Tetragonal CaAg2SiS4 from first principles

This crystal was built from MgAg2SiS4 (I-42m; itself a constructed crystal) by replacing Mg by Ca.

We optimised the atoms and lattice with plane-wave r2SCAN in VASP, keeping the symmetry. We then ran the hybrid HSE06 (VASP) on the result. For comparison we relaxed it with PBEsol (VASP).

Computing times, on virtual CPUs of a shared Intel Xeon server
Method | k-points | One run
r2SCAN (VASP) | 7×7×7 | 5.3 min on 1 CPU
PBEsol (VASP) | 7×7×7 | 1.9 min on 1 CPU
HSE06 (VASP) | 4×4×4 | 5.6 min on 16 CPUs
One run is the wall time to compute the 8-atom cell from scratch, at fixed geometry with those k-points, plus any analysis of its bands, orbitals and charges, which differs between methods.

The cell's proportions changed by 24% as it relaxed. The formation energy's elemental references include the S8 molecule.

The crystal is tetragonal (I-42m). Its primitive cell in fractional coordinates:
a, b, c = 6.605, 6.605, 6.605 Å; α, β, γ = 125.63°, 125.63°, 80.5°
Ca 0 0 0
Si 0.5 0.5 0
S 0.1751 0.5866 0
S 0.4134 0.4134 0.5885
S 0.5866 0.1751 0
S 0.8249 0.8249 0.4115
Ag 0.25 0.75 0.5
Ag 0.75 0.25 0.5

Ca has 4 S at 2.78 Å; Si has 4 S at 2.13 Å; Ag has 4 S at 2.54 Å.

Property | r2SCAN | HSE06 | PBEsol
Band gap (eV) | 2.20 | 2.88 | 1.67
Formation energy (eV/atom) | −0.946 | n/a | −0.823
Volume per atom (Å³) | 22.96 | n/a | 22.19
Mean static permittivity | n/a | n/a | 9.6
Bulk modulus (GPa) | n/a | n/a | 58
Harmonic-mean electron mass (m_e) | 0.273 | n/a | 0.245

In r2SCAN the gap is indirect; the valence edge is mainly S p and Ag d; the conduction edge is mainly S s and Ag s.

At 0 K, PBEsol finds it unstable, with imaginary vibration in a supercell of 32 atoms (down to 47i cm⁻¹), though PBEsol in the program GPAW finds no imaginary vibration at the zone centre.